Relaxed structures: R-3m PtCoO2(0001) on Pca21 ZrO2(110)

11 cells of PtCoO2(0001) on 2 of ZrO2(110), with [41-50] along [1-10]; the film is strained by +2.1% and −3.5% in the plane and +0.5% along its normal. The learned potential PET-MAD placed the film on the substrate, for up to three pairs of terminations. DFT then relaxed up to 6 Å on each side of the interface, with the rest of the substrate held and the rest of the film rigid, and the same atoms of each slab alone.

The interface (22 Co, 124 O, 22 Pt and 40 Zr atoms), relaxed in r2SCAN+rVV10:
208
Lattice="0 7.3101 0 -10.1708 0 0 0 0 43.2" pbc="T T F"
O -8.956 3.359 7.248
O -3.87 3.359 7.248
O -6.729 0.464 7.281
O -1.644 0.464 7.281
O -6.319 3.262 7.455
O -1.233 3.262 7.455
Zr -5.152 1.582 7.729
Zr -0.067 1.582 7.729
Zr -10.133 4.946 7.697
Zr -5.048 4.946 7.697
O -9.315 6.869 7.79
O -4.23 6.869 7.79
O -6.858 5.369 8.61
O -1.773 5.369 8.61
Zr -7.617 3.383 9.033
Zr -2.532 3.383 9.033
Zr -7.601 7.21 9.046
Zr -2.515 7.21 9.046
O -8.891 1.692 9.358
O -3.805 1.692 9.358
O -6.326 1.618 9.478
O -1.24 1.618 9.478
O -9.399 4.556 9.47
O -4.314 4.556 9.47
O -6.909 3.972 10.899
O -1.823 3.972 10.899
O -8.907 6.861 10.851
O -3.821 6.861 10.851
O -6.36 6.755 11.014
O -1.275 6.755 11.014
Zr -10.14 1.262 11.165
Zr -5.055 1.262 11.165
Zr -5.103 5.088 11.309
Zr -0.018 5.088 11.309
O -9.458 3.098 11.765
O -4.373 3.098 11.765
O -6.919 1.59 12.216
O -1.833 1.59 12.216
Zr -7.62 6.93 12.729
Zr -2.534 6.93 12.729
Zr -7.62 3.395 12.854
Zr -2.534 3.395 12.854
O -8.899 5.247 12.98
O -3.814 5.247 12.98
O -9.462 0.697 13.075
O -4.376 0.697 13.075
O -6.357 5.114 13.108
O -1.271 5.114 13.108
O -8.899 3.077 14.525
O -3.814 3.077 14.525
O -6.919 0.184 14.558
O -1.833 0.184 14.558
O -6.357 2.944 14.653
O -1.271 2.944 14.653
Zr -10.163 4.796 14.779
Zr -5.077 4.796 14.779
Zr -10.163 1.261 14.904
Zr -5.077 1.261 14.904
O -9.462 6.601 15.416
O -4.376 6.601 15.416
O -6.919 5.098 15.869
O -1.833 5.098 15.869
Zr -7.62 3.129 16.381
Zr -2.534 3.129 16.381
Zr -7.62 6.904 16.506
Zr -2.534 6.904 16.506
O -8.899 1.446 16.632
O -3.814 1.446 16.632
O -9.462 4.205 16.727
O -4.376 4.205 16.727
O -6.357 1.312 16.76
O -1.271 1.312 16.76
O -6.919 3.693 18.21
O -1.833 3.693 18.21
O -8.899 6.585 18.177
O -3.814 6.585 18.177
O -6.357 6.452 18.305
O -1.271 6.452 18.305
Zr -10.163 0.994 18.431
Zr -5.077 0.994 18.431
Zr -10.163 4.769 18.556
Zr -5.077 4.769 18.556
O -9.462 2.799 19.069
O -4.376 2.799 19.069
O -6.932 1.307 19.476
O -1.849 1.289 19.492
Zr -2.546 6.626 20.008
Zr -7.626 6.65 20.009
Zr -7.621 3.106 20.143
Zr -2.53 3.087 20.14
O -3.81 4.938 20.3
O -8.894 4.962 20.274
O -9.443 0.437 20.393
O -4.385 0.388 20.41
O -6.344 4.827 20.416
O -1.263 4.797 20.392
O -3.809 2.714 21.808
O -1.798 7.168 21.81
O -6.886 7.29 21.812
O -6.351 2.65 21.91
O -1.259 2.583 21.933
O -8.897 2.825 21.853
Zr -5.08 4.436 22.09
Zr -0.02 4.487 22.094
Zr -10.168 0.97 22.253
Zr -5.075 0.978 22.266
O -9.449 6.33 22.676
O -4.457 6.262 22.784
O -1.903 4.717 23.037
O -6.896 4.843 23.109
Zr -2.532 2.782 23.645
Zr -7.633 2.908 23.646
Zr -7.691 6.64 23.638
Zr -2.599 6.525 23.678
O -3.748 1.042 23.972
O -8.921 1.27 23.968
O -4.438 3.635 24.036
O -9.518 4.009 24.038
O -1.234 0.753 24.08
O -6.403 1.098 24.072
Pt -7.213 3.912 26.043
Pt -9.848 4.434 25.991
Pt -2.647 5.437 26.036
Pt -0.971 0.276 26.065
Pt -3.649 0.778 26.076
Pt -6.302 1.274 26.104
Pt -8.993 1.703 26.059
Pt -1.812 2.929 26.068
Pt -4.502 3.432 26.061
Pt -5.377 5.962 26.143
Pt -8.074 6.429 26.1
O -3.551 0.656 28.09
O -6.318 1.323 28.122
O -9.071 1.945 28.092
O -4.475 3.32 28.107
O -10.007 4.626 28.076
O -0.787 7.305 28.088
O -1.685 2.647 28.233
O -7.235 3.991 28.23
O -2.611 5.295 28.226
O -5.397 5.968 28.177
O -8.161 6.625 28.255
Co -5.097 0.243 29.108
Co -7.869 0.891 29.137
Co -0.477 1.554 29.12
Co -3.245 2.225 29.122
Co -6.027 2.895 29.128
Co -8.794 3.547 29.108
Co -1.389 4.217 29.146
Co -4.162 4.875 29.134
Co -9.724 6.201 29.113
Co -2.32 6.872 29.116
Co -6.953 5.547 29.174
O -9.424 0.461 30.102
O -2.03 1.143 30.101
O -4.804 1.799 30.096
O -7.58 2.476 30.104
O -0.165 3.117 30.103
O -2.952 3.788 30.116
O -5.718 4.448 30.117
O -8.523 5.111 30.115
O -1.112 5.81 30.104
O -3.877 6.464 30.102
O -6.636 7.144 30.118
Pt -9.424 0.47 32.109
Pt -2.027 1.135 32.109
Pt -4.801 1.799 32.109
Pt -7.575 2.464 32.109
Pt -0.178 3.129 32.109
Pt -2.952 3.793 32.109
Pt -5.726 4.458 32.109
Pt -8.499 5.122 32.109
Pt -1.103 5.787 32.109
Pt -3.876 6.451 32.109
Pt -6.65 7.116 32.109
O -9.425 0.469 34.079
O -2.028 1.134 34.079
O -4.802 1.798 34.079
O -7.576 2.463 34.079
O -0.179 3.127 34.079
O -2.953 3.792 34.079
O -5.727 4.456 34.079
O -8.501 5.121 34.079
O -1.104 5.785 34.079
O -3.877 6.45 34.079
O -6.651 7.115 34.079
Co -0.811 0.052 35.087
Co -3.585 0.717 35.087
Co -6.359 1.382 35.087
Co -9.133 2.046 35.087
Co -1.736 2.711 35.087
Co -4.51 3.375 35.087
Co -7.284 4.04 35.087
Co -10.058 4.704 35.087
Co -2.661 5.369 35.087
Co -5.435 6.034 35.087
Co -8.209 6.698 35.087
O -5.134 0.289 35.968
O -7.908 0.954 35.968
O -0.511 1.618 35.968
O -3.285 2.283 35.968
O -6.059 2.948 35.968
O -8.833 3.612 35.968
O -1.436 4.277 35.968
O -4.21 4.941 35.968
O -6.983 5.606 35.968
O -9.757 6.27 35.968
O -2.36 6.935 35.968

The strained slab of R-3m PtCoO2(0001) alone (22 Co, 44 O and 22 Pt atoms), relaxed in r2SCAN+rVV10:
88
Lattice="0 7.3101 0 -10.1708 0 0 0 0 23.04" pbc="T T F"
Pt -0.786 0.011 6.614
Pt -3.56 0.676 6.614
Pt -6.334 1.341 6.614
Pt -9.108 2.005 6.614
Pt -1.711 2.67 6.614
Pt -4.485 3.334 6.614
Pt -7.259 3.999 6.614
Pt -10.032 4.663 6.614
Pt -2.636 5.328 6.614
Pt -5.41 5.993 6.614
Pt -8.183 6.657 6.614
O -3.543 0.651 8.649
O -6.317 1.316 8.65
O -9.091 1.98 8.649
O -1.694 2.645 8.65
O -4.468 3.309 8.65
O -7.242 3.974 8.649
O -10.015 4.638 8.65
O -2.619 5.303 8.649
O -5.393 5.968 8.649
O -8.166 6.632 8.65
O -0.769 7.297 8.649
Co -5.098 0.231 9.624
Co -7.872 0.896 9.624
Co -0.475 1.56 9.624
Co -3.248 2.225 9.624
Co -6.022 2.89 9.624
Co -8.796 3.554 9.624
Co -1.399 4.219 9.624
Co -4.173 4.883 9.624
Co -6.947 5.548 9.624
Co -9.721 6.212 9.624
Co -2.324 6.877 9.624
O -9.426 0.475 10.606
O -2.029 1.14 10.606
O -4.803 1.805 10.605
O -7.576 2.469 10.606
O -0.179 3.134 10.605
O -2.953 3.798 10.605
O -5.727 4.462 10.606
O -8.501 5.127 10.605
O -1.104 5.792 10.606
O -3.878 6.456 10.606
O -6.652 7.121 10.605
Pt -9.424 0.472 12.61
Pt -2.027 1.136 12.61
Pt -4.801 1.801 12.61
Pt -7.575 2.466 12.61
Pt -0.178 3.13 12.61
Pt -2.952 3.795 12.61
Pt -5.726 4.459 12.61
Pt -8.5 5.124 12.61
Pt -1.103 5.788 12.61
Pt -3.877 6.453 12.61
Pt -6.651 7.117 12.61
O -9.426 0.471 14.58
O -2.029 1.135 14.58
O -4.803 1.8 14.58
O -7.576 2.464 14.58
O -0.179 3.129 14.58
O -2.953 3.793 14.58
O -5.727 4.458 14.58
O -8.501 5.123 14.58
O -1.104 5.787 14.58
O -3.878 6.452 14.58
O -6.652 7.116 14.58
Co -0.812 0.054 15.588
Co -3.586 0.719 15.588
Co -6.359 1.383 15.588
Co -9.133 2.048 15.588
Co -1.736 2.712 15.588
Co -4.51 3.377 15.588
Co -7.284 4.041 15.588
Co -10.058 4.706 15.588
Co -2.661 5.37 15.588
Co -5.435 6.035 15.588
Co -8.209 6.7 15.588
O -5.135 0.291 16.47
O -7.908 0.955 16.47
O -0.511 1.62 16.47
O -3.285 2.285 16.47
O -6.059 2.949 16.47
O -8.833 3.614 16.47
O -1.436 4.278 16.47
O -4.21 4.943 16.47
O -6.984 5.607 16.47
O -9.758 6.272 16.47
O -2.361 6.936 16.47

The interface (22 Co, 124 O, 22 Pt and 40 Zr atoms), relaxed in r2SCAN+rVV10:
208
Lattice="0 7.3101 0 -10.1708 0 0 0 0 43.2" pbc="T T F"
O -7.349 5.507 6.963
O -2.263 5.507 6.963
Zr -7.817 3.627 7.73
Zr -2.732 3.627 7.73
O -6.318 1.583 7.833
O -1.233 1.583 7.833
O -8.8 1.667 7.851
O -3.714 1.667 7.851
Zr -7.548 7.285 7.894
Zr -2.463 7.285 7.894
O -9.598 4.38 7.994
O -4.513 4.38 7.994
O -7.006 4.057 9.433
O -1.921 4.057 9.433
O -8.927 6.842 9.35
O -3.842 6.842 9.35
Zr -10.154 1.344 9.468
Zr -5.069 1.344 9.468
O -6.351 6.774 9.526
O -1.265 6.774 9.526
Zr -10.163 5.056 9.789
Zr -5.078 5.056 9.789
O -9.506 3.089 10.312
O -4.421 3.089 10.312
O -6.958 1.618 10.677
O -1.873 1.618 10.677
Zr -7.651 6.98 11.265
Zr -2.566 6.98 11.265
Zr -7.636 3.383 11.395
Zr -2.551 3.383 11.395
O -8.896 5.254 11.502
O -3.811 5.254 11.502
O -9.47 0.701 11.572
O -4.384 0.701 11.572
O -6.359 5.104 11.618
O -1.274 5.104 11.618
O -8.899 3.077 13.034
O -3.814 3.077 13.034
O -6.919 0.184 13.067
O -1.833 0.184 13.067
O -6.357 2.944 13.162
O -1.271 2.944 13.162
Zr -10.163 4.796 13.288
Zr -5.077 4.796 13.288
Zr -10.163 1.261 13.413
Zr -5.077 1.261 13.413
O -9.462 6.601 13.925
O -4.376 6.601 13.925
O -6.919 5.098 14.377
O -1.833 5.098 14.377
Zr -7.62 3.129 14.89
Zr -2.534 3.129 14.89
Zr -7.62 6.904 15.015
Zr -2.534 6.904 15.015
O -8.899 1.446 15.141
O -3.814 1.446 15.141
O -9.462 4.205 15.236
O -4.376 4.205 15.236
O -6.357 1.312 15.269
O -1.271 1.312 15.269
O -6.919 3.693 16.719
O -1.833 3.693 16.719
O -8.899 6.585 16.686
O -3.814 6.585 16.686
O -6.357 6.452 16.814
O -1.271 6.452 16.814
Zr -10.163 0.994 16.94
Zr -5.077 0.994 16.94
Zr -10.163 4.769 17.065
Zr -5.077 4.769 17.065
O -9.462 2.799 17.578
O -4.376 2.799 17.578
O -6.919 1.297 18.03
O -1.833 1.297 18.03
Zr -7.62 6.637 18.542
Zr -2.534 6.637 18.542
Zr -7.62 3.102 18.667
Zr -2.534 3.102 18.667
O -8.899 4.954 18.793
O -3.814 4.954 18.793
O -9.462 0.403 18.888
O -4.376 0.403 18.888
O -6.357 4.821 18.921
O -1.271 4.821 18.921
O -8.891 2.786 20.325
O -3.81 2.756 20.285
O -1.739 7.122 20.352
O -6.931 7.154 20.409
O -6.385 2.715 20.541
O -1.268 2.688 20.511
Zr -10.12 4.499 20.554
Zr -5.054 4.496 20.553
Zr -10.137 0.977 20.715
Zr -5.137 0.965 20.687
O -4.265 6.304 21.038
O -9.417 6.329 21.287
O -1.567 4.764 22.027
O -6.671 4.904 21.992
Zr -2.591 2.797 22.242
Zr -2.574 6.585 22.296
O -3.821 1.13 22.355
Zr -7.606 2.904 22.394
O -4.284 3.901 22.396
O -9.324 4.011 22.426
O -8.888 1.196 22.462
Zr -7.662 6.66 22.474
O -6.39 1.049 22.603
O -1.309 0.986 22.557
O -4.036 6.196 23.58
Zr -0.35 4.489 23.987
Zr -5.278 4.579 24.069
Zr -4.953 0.598 24.164
Zr -0.085 0.657 24.165
O -2.087 3.254 24.188
O -9.061 6.242 24.177
O -7.205 3.695 24.253
O -1.489 6.224 24.268
O -6.466 6.468 24.343
O -4.854 2.588 24.495
O -9.68 2.68 24.57
Pt -3.477 0.317 26.325
Pt -2.435 3.008 26.322
Pt -1.615 5.71 26.348
Pt -9.01 6.206 26.349
Pt -8 1.484 26.435
Pt -7.223 4.045 26.359
Pt -4.28 4.983 26.369
Pt -6.32 6.726 26.405
Pt -0.821 0.913 26.471
Pt -5.154 2.352 26.458
Pt -9.896 3.343 26.455
O -2.535 2.891 28.385
O -9.947 3.552 28.447
O -7.17 4.189 28.388
O -1.625 5.55 28.392
O -9.014 6.207 28.376
O -6.224 6.855 28.409
O -3.458 0.213 28.547
O -8.085 1.53 28.485
O -5.298 2.222 28.451
O -4.387 4.891 28.546
O -0.691 0.887 28.589
Co -6.522 1.124 29.418
Co -3.755 1.795 29.433
Co -8.383 3.124 29.417
Co -5.603 3.794 29.436
Co -2.836 4.455 29.423
Co -0.06 5.128 29.397
Co -7.456 5.775 29.386
Co -9.303 0.459 29.452
Co -0.989 2.469 29.451
Co -4.678 6.45 29.467
Co -1.909 7.106 29.476
O -7.727 0.025 30.395
O -4.977 0.733 30.418
O -2.207 1.383 30.426
O -9.596 2.042 30.419
O -6.835 2.693 30.398
O -4.049 3.379 30.411
O -1.263 4.062 30.398
O -8.678 4.704 30.385
O -5.932 5.357 30.406
O -3.133 6.006 30.427
O -0.332 6.673 30.418
Pt -7.75 0.043 32.413
Pt -4.976 0.708 32.413
Pt -2.202 1.373 32.413
Pt -9.599 2.037 32.413
Pt -6.825 2.702 32.413
Pt -4.052 3.366 32.413
Pt -1.278 4.031 32.413
Pt -8.675 4.695 32.413
Pt -5.901 5.36 32.413
Pt -3.127 6.024 32.413
Pt -0.353 6.689 32.413
O -7.749 0.042 34.383
O -4.975 0.707 34.383
O -2.201 1.371 34.383
O -9.598 2.036 34.383
O -6.824 2.7 34.383
O -4.051 3.365 34.383
O -1.277 4.029 34.383
O -8.674 4.694 34.383
O -5.9 5.359 34.383
O -3.126 6.023 34.383
O -0.352 6.688 34.383
Co -3.418 0.29 35.392
Co -0.644 0.955 35.392
Co -8.041 1.619 35.392
Co -5.267 2.284 35.392
Co -2.493 2.948 35.392
Co -9.89 3.613 35.392
Co -7.117 4.277 35.392
Co -4.343 4.942 35.392
Co -1.569 5.607 35.392
Co -8.966 6.271 35.392
Co -6.192 6.936 35.392
O -9.266 0.527 36.273
O -6.492 1.192 36.273
O -3.718 1.856 36.273
O -0.945 2.521 36.273
O -8.342 3.185 36.273
O -5.568 3.85 36.273
O -2.794 4.514 36.273
O -0.02 5.179 36.273
O -7.417 5.843 36.273
O -4.643 6.508 36.273
O -1.869 7.173 36.273
